Relaxed structures from a DFT study of In on Si's site at the 90° Shockley partial in Si (Fd-3m)

They can include metastable forms and reference structures, such as a clean host or a free molecule. Learned potentials proposed many of the starting structures, and made any amorphous part.

The defect in the dipole's cell (InSi575, net moment 1 μB), relaxed in r2SCAN:
576
Lattice="18.8433 -18.9121 -0.0004 21.0148 18.9121 -0.0003 0 0 15.3992" pbc="T T T"
Si 16.457 -12.985 0.049
Si 23.082 -12.992 0.045
Si 18.672 -12.2 0.041
Si 25.255 -12.162 0.036
Si 11.93 -9.841 0.034
Si 14.17 -9.043 0.001
Si 9.705 -5.779 0.048
Si 30.72 5.805 0.047
Si 26.253 9.075 -0.002
Si 21.786 9.853 -0.001
Si 28.494 9.87 0.033
Si 15.169 12.164 0.031
Si 21.752 12.214 0.041
Si 17.34 13.001 0.042
Si 21.004 -16.15 0.104
Si 16.554 -15.345 0.093
Si 7.473 -6.645 0.053
Si 9.694 -3.365 0.069
Si 31.805 -2.929 0.093
Si 5.063 -2.744 0.111
Si 35.358 2.762 0.106
Si 8.647 2.896 0.129
Si 30.728 3.387 0.064
Si 4.338 3.568 0.103
Si 32.95 6.672 0.052
Si 23.966 13.004 0.05
Si 17.238 15.354 0.097
Si 23.866 15.363 0.095
Si 19.414 16.164 0.102
Si 37.938 -0.391 0.191
Si 2.475 0.405 0.196
Si 35.679 0.403 0.249
Si 4.733 -0.389 0.263
Si 31.408 -0.644 0.445
Si 9.088 0.619 0.535
Si 29.183 -0.676 1.257
Si 11.359 0.627 1.423
Si 28.663 -2.913 1.737
Si 15.747 -0.395 1.69
Si 24.704 0.394 1.72
Si 26.375 -5.923 1.838
Si 26.44 -3.583 1.795
Si 13.15 -3.468 1.823
Si 19.902 -3.541 1.826
Si 15.451 -2.739 1.818
Si 22.139 -2.738 1.817
Si 22.428 -0.387 1.758
Si 18.01 0.396 1.754
Si 18.291 2.744 1.814
Si 25.003 2.747 1.84
Si 11.777 2.908 1.783
Si 27.3 3.518 1.839
Si 13.992 3.592 1.801
Si 20.528 3.55 1.829
Si 14.055 5.93 1.84
Si 15.295 -9.833 1.93
Si 21.947 -9.845 1.917
Si 28.52 -9.802 1.863
Si 17.527 -9.053 1.917
Si 24.144 -9.04 1.905
Si 30.737 -6.796 1.856
Si 17.56 -6.689 1.875
Si 24.167 -6.696 1.864
Si 19.793 -5.901 1.866
Si 13.087 -5.847 1.879
Si 20.635 5.91 1.867
Si 27.339 5.893 1.871
Si 16.261 6.701 1.864
Si 22.868 6.703 1.879
Si 9.686 6.795 1.859
Si 16.282 9.045 1.904
Si 22.899 9.067 1.919
Si 11.904 9.801 1.863
Si 18.477 9.854 1.916
Si 25.129 9.856 1.931
Si 17.691 -16.139 2.026
Si 19.889 -15.348 2.021
Si 13.093 -13.007 1.983
Si 19.785 -12.992 1.972
Si 15.32 -12.204 1.968
Si 21.983 -12.199 1.964
Si 10.818 -9.011 1.959
Si 10.828 -6.609 1.961
Si 32.915 -5.99 1.964
Si 6.316 -5.88 1.984
Si 32.857 -3.659 2.03
Si 6.242 -3.509 2.023
Si 34.981 -2.756 2.032
Si 8.464 -2.645 2.031
Si 31.953 2.674 2.025
Si 5.436 2.769 2.039
Si 34.177 3.529 2.016
Si 7.566 3.659 2.041
Si 7.507 5.99 1.968
Si 29.603 6.65 1.959
Si 29.612 9.05 1.958
Si 18.439 12.208 1.961
Si 25.104 12.226 1.969
Si 20.636 13.005 1.971
Si 20.529 15.361 2.019
Si 22.726 16.156 2.027
Si 1.403 -0.397 2.114
Si 39.009 0.412 2.109
Si 34.608 -0.409 2.2
Si 5.801 0.423 2.212
Si 32.317 0.324 2.349
Si 8.082 -0.309 2.394
In 28.131 0.385 3.329
Si 12.375 -0.303 3.418
Si 14.67 0.405 3.589
Si 29.631 -3.745 3.718
Si 23.179 -3.567 3.747
Si 16.556 -3.534 3.749
Si 25.393 -2.796 3.724
Si 18.818 -2.748 3.747
Si 12.025 -2.643 3.741
Si 25.676 -0.483 3.659
Si 19.089 -0.398 3.684
Si 21.346 0.409 3.688
Si 15.001 2.747 3.717
Si 21.618 2.76 3.749
Si 17.224 3.538 3.742
Si 10.774 3.756 3.734
Si 18.634 -9.846 3.848
Si 25.225 -9.827 3.836
Si 20.847 -9.059 3.838
Si 27.422 -9.052 3.79
Si 14.205 -6.652 3.809
Si 20.874 -6.704 3.796
Si 27.422 -6.732 3.77
Si 29.64 -6.052 3.766
Si 16.459 -5.894 3.795
Si 23.085 -5.913 3.786
Si 28.475 2.86 3.792
Si 23.879 3.551 3.755
Si 17.327 5.895 3.783
Si 23.977 5.915 3.799
Si 10.78 6.06 3.771
Si 13 6.733 3.769
Si 19.541 6.7 3.796
Si 26.229 6.689 3.812
Si 13.003 9.052 3.788
Si 19.572 9.059 3.836
Si 15.199 9.83 3.834
Si 21.786 9.854 3.848
Si 16.551 -15.346 3.943
Si 16.453 -12.987 3.9
Si 23.082 -12.992 3.895
Si 18.668 -12.204 3.891
Si 25.255 -12.16 3.886
Si 11.945 -9.815 3.885
Si 14.181 -9.028 3.851
Si 7.475 -6.647 3.904
Si 9.706 -5.78 3.899
Si 9.695 -3.365 3.919
Si 30.779 3.481 3.92
Si 30.755 5.866 3.899
Si 32.975 6.71 3.903
Si 26.255 9.068 3.852
Si 28.495 9.868 3.885
Si 15.167 12.164 3.883
Si 21.752 12.214 3.89
Si 17.338 13.002 3.891
Si 23.966 13.004 3.9
Si 17.236 15.355 3.946
Si 23.866 15.363 3.944
Si 21.004 -16.15 3.954
Si 31.758 -2.89 3.96
Si 5.063 -2.744 3.96
Si 37.937 -0.391 4.04
Si 2.475 0.405 4.045
Si 35.353 2.764 3.956
Si 8.647 2.896 3.978
Si 4.338 3.568 3.953
Si 19.413 16.164 3.951
Si 4.734 -0.389 4.113
Si 35.677 0.408 4.099
Si 31.291 -0.611 4.334
Si 9.089 0.619 4.384
Si 11.36 0.627 5.273
Si 29.104 -0.705 5.474
Si 15.746 -0.395 5.538
Si 22.395 -0.386 5.622
Si 18.009 0.395 5.602
Si 24.648 0.404 5.566
Si 11.777 2.908 5.633
Si 28.52 -9.802 5.712
Si 30.735 -6.794 5.702
Si 17.559 -6.69 5.726
Si 24.158 -6.705 5.718
Si 19.792 -5.902 5.717
Si 26.365 -5.942 5.698
Si 13.087 -5.847 5.73
Si 26.416 -3.608 5.665
Si 13.15 -3.468 5.674
Si 19.899 -3.542 5.678
Si 28.643 -2.964 5.66
Si 15.451 -2.739 5.668
Si 22.134 -2.739 5.668
Si 18.291 2.744 5.663
Si 24.988 2.754 5.669
Si 27.278 3.547 5.696
Si 13.993 3.592 5.65
Si 20.527 3.55 5.676
Si 14.056 5.93 5.69
Si 20.635 5.91 5.716
Si 16.261 6.7 5.713
Si 22.867 6.704 5.727
Si 9.686 6.795 5.708
Si 11.904 9.802 5.709
Si 13.094 -13.003 5.834
Si 19.783 -12.994 5.823
Si 15.321 -12.203 5.821
Si 21.981 -12.202 5.814
Si 15.296 -9.832 5.781
Si 21.943 -9.849 5.768
Si 17.527 -9.052 5.769
Si 10.818 -9.01 5.812
Si 24.14 -9.047 5.758
Si 10.828 -6.609 5.813
Si 32.91 -5.98 5.808
Si 6.317 -5.88 5.834
Si 27.332 5.911 5.755
Si 7.507 5.99 5.817
Si 29.601 6.654 5.815
Si 16.283 9.044 5.753
Si 22.899 9.067 5.768
Si 29.612 9.053 5.814
Si 18.477 9.854 5.765
Si 25.129 9.857 5.782
Si 18.439 12.209 5.809
Si 25.104 12.226 5.819
Si 20.636 13.005 5.82
Si 17.69 -16.14 5.875
Si 19.888 -15.349 5.871
Si 32.843 -3.645 5.877
Si 6.243 -3.509 5.872
Si 34.975 -2.756 5.877
Si 8.464 -2.645 5.88
Si 31.958 2.689 5.877
Si 5.436 2.769 5.888
Si 34.184 3.535 5.872
Si 7.566 3.659 5.891
Si 20.529 15.361 5.867
Si 22.726 16.156 5.876
Si 1.403 -0.397 5.963
Si 34.592 -0.411 6.033
Si 39.008 0.412 5.958
Si 5.803 0.423 6.061
Si 8.083 -0.309 6.243
Si 32.292 0.334 6.205
Si 12.375 -0.303 7.268
Si 28.012 0.334 7.31
Si 14.67 0.404 7.439
Si 19.073 -0.399 7.54
Si 25.727 -0.399 7.463
Si 21.322 0.411 7.547
Si 27.421 -9.061 7.642
Si 20.883 -6.692 7.647
Si 27.423 -6.744 7.626
Si 29.649 -6.091 7.633
Si 16.452 -5.9 7.646
Si 23.097 -5.891 7.637
Si 29.654 -3.795 7.604
Si 16.551 -3.538 7.6
Si 23.196 -3.535 7.599
Si 18.812 -2.751 7.599
Si 25.416 -2.746 7.578
Si 12.025 -2.643 7.591
Si 15.001 2.746 7.566
Si 28.397 2.677 7.596
Si 21.614 2.761 7.599
Si 17.224 3.537 7.591
Si 23.879 3.551 7.599
Si 10.774 3.756 7.583
Si 17.328 5.893 7.632
Si 23.973 5.917 7.649
Si 10.781 6.06 7.621
Si 13.001 6.735 7.618
Si 19.542 6.699 7.645
Si 13.003 9.054 7.636
Si 23.081 -12.994 7.745
Si 18.671 -12.201 7.742
Si 25.254 -12.164 7.737
Si 11.93 -9.84 7.735
Si 18.638 -9.841 7.699
Si 25.224 -9.832 7.688
Si 20.852 -9.05 7.688
Si 14.17 -9.043 7.702
Si 14.198 -6.663 7.66
Si 30.718 5.811 7.75
Si 26.219 6.71 7.676
Si 19.573 9.058 7.684
Si 26.251 9.083 7.711
Si 15.198 9.833 7.68
Si 21.786 9.853 7.698
Si 28.494 9.872 7.738
Si 15.166 12.169 7.727
Si 21.753 12.214 7.739
Si 17.338 13.003 7.738
Si 23.967 13.004 7.749
Si 21.004 -16.151 7.803
Si 16.554 -15.345 7.794
Si 16.456 -12.985 7.751
Si 7.474 -6.644 7.756
Si 9.705 -5.778 7.75
Si 9.695 -3.364 7.77
Si 31.765 -2.888 7.818
Si 5.064 -2.744 7.809
Si 35.357 2.764 7.807
Si 8.647 2.897 7.828
Si 30.729 3.394 7.771
Si 4.338 3.567 7.803
Si 32.95 6.674 7.754
Si 17.235 15.356 7.792
Si 23.867 15.363 7.792
Si 19.412 16.163 7.798
Si 37.929 -0.393 7.883
Si 2.478 0.405 7.893
Si 35.664 0.404 7.94
Si 4.735 -0.389 7.961
Si 31.313 -0.606 8.206
Si 9.088 0.619 8.235
Si 29.054 -0.618 9.133
Si 11.359 0.627 9.123
Si 15.741 -0.396 9.392
Si 24.664 0.409 9.41
Si 26.37 -5.93 9.544
Si 26.429 -3.591 9.508
Si 13.148 -3.471 9.524
Si 19.898 -3.542 9.528
Si 28.643 -2.905 9.481
Si 15.448 -2.741 9.519
Si 22.133 -2.736 9.519
Si 22.405 -0.386 9.46
Si 18.002 0.396 9.458
Si 18.289 2.744 9.514
Si 24.973 2.755 9.524
Si 11.777 2.908 9.482
Si 27.273 3.492 9.532
Si 13.994 3.59 9.499
Si 20.526 3.552 9.527
Si 14.057 5.927 9.537
Si 15.294 -9.835 9.631
Si 21.946 -9.845 9.618
Si 28.522 -9.806 9.564
Si 17.526 -9.053 9.619
Si 24.143 -9.041 9.607
Si 30.746 -6.81 9.565
Si 17.559 -6.69 9.576
Si 24.164 -6.697 9.566
Si 13.084 -5.85 9.58
Si 19.792 -5.901 9.567
Si 20.632 5.911 9.567
Si 27.337 5.875 9.584
Si 16.262 6.699 9.56
Si 22.864 6.703 9.579
Si 9.687 6.791 9.559
Si 16.284 9.042 9.598
Si 22.898 9.068 9.619
Si 11.909 9.79 9.566
Si 18.479 9.852 9.613
Si 25.125 9.864 9.638
Si 17.693 -16.139 9.725
Si 19.89 -15.348 9.72
Si 13.091 -13.011 9.684
Si 19.786 -12.992 9.673
Si 15.318 -12.206 9.669
Si 21.983 -12.199 9.664
Si 10.814 -9.018 9.662
Si 10.826 -6.614 9.662
Si 32.917 -5.985 9.659
Si 6.315 -5.878 9.685
Si 32.856 -3.652 9.726
Si 6.241 -3.507 9.723
Si 34.985 -2.759 9.729
Si 8.463 -2.644 9.731
Si 31.958 2.662 9.727
Si 5.436 2.769 9.738
Si 34.179 3.528 9.719
Si 7.566 3.658 9.741
Si 7.507 5.988 9.668
Si 29.596 6.639 9.664
Si 29.609 9.043 9.662
Si 18.441 12.207 9.656
Si 25.102 12.231 9.673
Si 20.637 13.004 9.668
Si 20.531 15.36 9.714
Si 22.727 16.156 9.723
Si 1.403 -0.397 9.807
Si 39.009 0.412 9.8
Si 34.614 -0.411 9.896
Si 5.801 0.423 9.912
Si 8.082 -0.308 10.094
Si 32.333 0.319 10.063
Si 12.373 -0.303 11.119
Si 28.036 0.318 11.106
Si 25.747 -0.396 11.304
Si 14.667 0.405 11.291
Si 29.651 -3.755 11.43
Si 16.551 -3.538 11.45
Si 23.203 -3.531 11.446
Si 18.812 -2.75 11.448
Si 25.425 -2.741 11.424
Si 12.023 -2.644 11.441
Si 19.082 -0.399 11.387
Si 21.338 0.41 11.392
Si 15.001 2.747 11.418
Si 28.397 2.659 11.445
Si 21.612 2.761 11.45
Si 17.224 3.538 11.443
Si 10.774 3.754 11.434
Si 18.639 -9.84 11.548
Si 25.226 -9.828 11.536
Si 27.423 -9.055 11.49
Si 20.853 -9.048 11.538
Si 14.197 -6.664 11.509
Si 20.885 -6.69 11.496
Si 27.426 -6.735 11.472
Si 29.645 -6.061 11.467
Si 16.452 -5.901 11.496
Si 23.099 -5.888 11.486
Si 23.873 3.551 11.457
Si 17.326 5.895 11.483
Si 23.972 5.914 11.499
Si 10.781 6.057 11.471
Si 13.004 6.724 11.469
Si 19.54 6.699 11.497
Si 26.225 6.685 11.513
Si 13.01 9.04 11.487
Si 19.571 9.059 11.536
Si 15.203 9.824 11.528
Si 21.785 9.853 11.549
Si 16.555 -15.345 11.642
Si 16.456 -12.985 11.599
Si 23.082 -12.992 11.595
Si 18.671 -12.2 11.591
Si 25.255 -12.161 11.586
Si 11.929 -9.843 11.585
Si 14.169 -9.045 11.551
Si 7.473 -6.648 11.604
Si 9.704 -5.782 11.599
Si 9.693 -3.366 11.619
Si 30.728 3.384 11.617
Si 30.718 5.802 11.598
Si 32.949 6.669 11.603
Si 26.253 9.066 11.553
Si 28.493 9.866 11.586
Si 15.176 12.156 11.572
Si 21.751 12.214 11.59
Si 17.345 12.998 11.588
Si 23.963 13.009 11.6
Si 17.247 15.351 11.64
Si 23.864 15.367 11.644
Si 19.42 16.163 11.647
Si 21.004 -16.15 11.653
Si 31.779 -2.894 11.664
Si 5.062 -2.743 11.66
Si 37.948 -0.391 11.733
Si 2.472 0.405 11.742
Si 35.359 2.762 11.655
Si 8.647 2.895 11.678
Si 4.338 3.568 11.653
Si 4.731 -0.389 11.811
Si 35.696 0.406 11.789
Si 31.333 -0.613 12.051
Si 9.088 0.618 12.085
Si 29.063 -0.618 12.936
Si 11.358 0.627 12.974
Si 15.745 -0.396 13.24
Si 28.655 -2.901 13.33
Si 22.419 -0.385 13.309
Si 18.008 0.396 13.305
Si 24.683 0.407 13.26
Si 11.777 2.908 13.333
Si 28.522 -9.804 13.412
Si 30.747 -6.81 13.393
Si 17.56 -6.69 13.425
Si 24.167 -6.694 13.415
Si 13.084 -5.85 13.429
Si 19.793 -5.899 13.416
Si 26.373 -5.926 13.392
Si 26.439 -3.587 13.353
Si 13.148 -3.471 13.374
Si 19.901 -3.54 13.376
Si 15.449 -2.74 13.368
Si 22.137 -2.734 13.367
Si 18.291 2.744 13.366
Si 24.979 2.753 13.376
Si 20.529 3.549 13.381
Si 27.278 3.49 13.382
Si 13.993 3.591 13.352
Si 14.056 5.928 13.392
Si 20.633 5.91 13.418
Si 27.338 5.872 13.432
Si 16.261 6.701 13.414
Si 22.867 6.7 13.431
Si 9.687 6.793 13.408
Si 11.909 9.79 13.405
Si 13.093 -13.01 13.532
Si 19.786 -12.992 13.522
Si 15.319 -12.205 13.518
Si 21.984 -12.198 13.513
Si 15.295 -9.834 13.48
Si 21.948 -9.844 13.467
Si 17.527 -9.052 13.468
Si 10.814 -9.019 13.51
Si 24.144 -9.039 13.456
Si 10.826 -6.614 13.511
Si 32.925 -6.003 13.499
Si 6.315 -5.879 13.533
Si 7.507 5.989 13.517
Si 29.596 6.637 13.511
Si 16.283 9.044 13.453
Si 29.609 9.042 13.51
Si 22.898 9.065 13.47
Si 18.478 9.853 13.466
Si 25.126 9.86 13.479
Si 18.44 12.208 13.51
Si 25.102 12.229 13.517
Si 20.636 13.005 13.521
Si 17.693 -16.139 13.575
Si 19.89 -15.347 13.57
Si 32.876 -3.676 13.56
Si 6.24 -3.508 13.572
Si 34.995 -2.764 13.572
Si 8.463 -2.645 13.58
Si 31.963 2.663 13.575
Si 5.436 2.769 13.588
Si 34.182 3.529 13.567
Si 7.566 3.658 13.59
Si 20.53 15.361 13.568
Si 22.726 16.157 13.577
Si 1.404 -0.396 13.663
Si 34.638 -0.413 13.731
Si 39.01 0.412 13.658
Si 5.799 0.423 13.761
Si 8.081 -0.309 13.943
Si 32.371 0.323 13.886
Si 28.066 0.314 14.916
Si 12.374 -0.303 14.968
Si 14.669 0.404 15.14
Si 19.086 -0.4 15.236
Si 25.772 -0.398 15.156
Si 21.344 0.408 15.24
Si 27.423 -9.055 15.338
Si 20.886 -6.69 15.345
Si 27.429 -6.736 15.318
Si 29.655 -6.082 15.304
Si 16.453 -5.9 15.344
Si 23.101 -5.887 15.335
Si 29.672 -3.785 15.261
Si 16.552 -3.538 15.299
Si 23.204 -3.53 15.293
Si 18.814 -2.75 15.297
Si 25.426 -2.74 15.267
Si 12.024 -2.643 15.29
Si 15.001 2.746 15.268
Si 28.403 2.656 15.297
Si 21.621 2.759 15.303
Si 17.223 3.538 15.293
Si 23.888 3.542 15.316
Si 10.774 3.756 15.283
Si 17.327 5.895 15.334
Si 10.78 6.06 15.321
Si 13 6.735 15.32
Si 19.541 6.699 15.346
Si 13.003 9.054 15.338
Si 18.639 -9.84 15.397
Si 25.226 -9.829 15.385
Si 20.854 -9.048 15.387
Si 14.198 -6.663 15.358
Si 23.977 5.91 15.351
Si 26.224 6.698 15.355
Si 19.572 9.058 15.386
Si 15.199 9.831 15.383
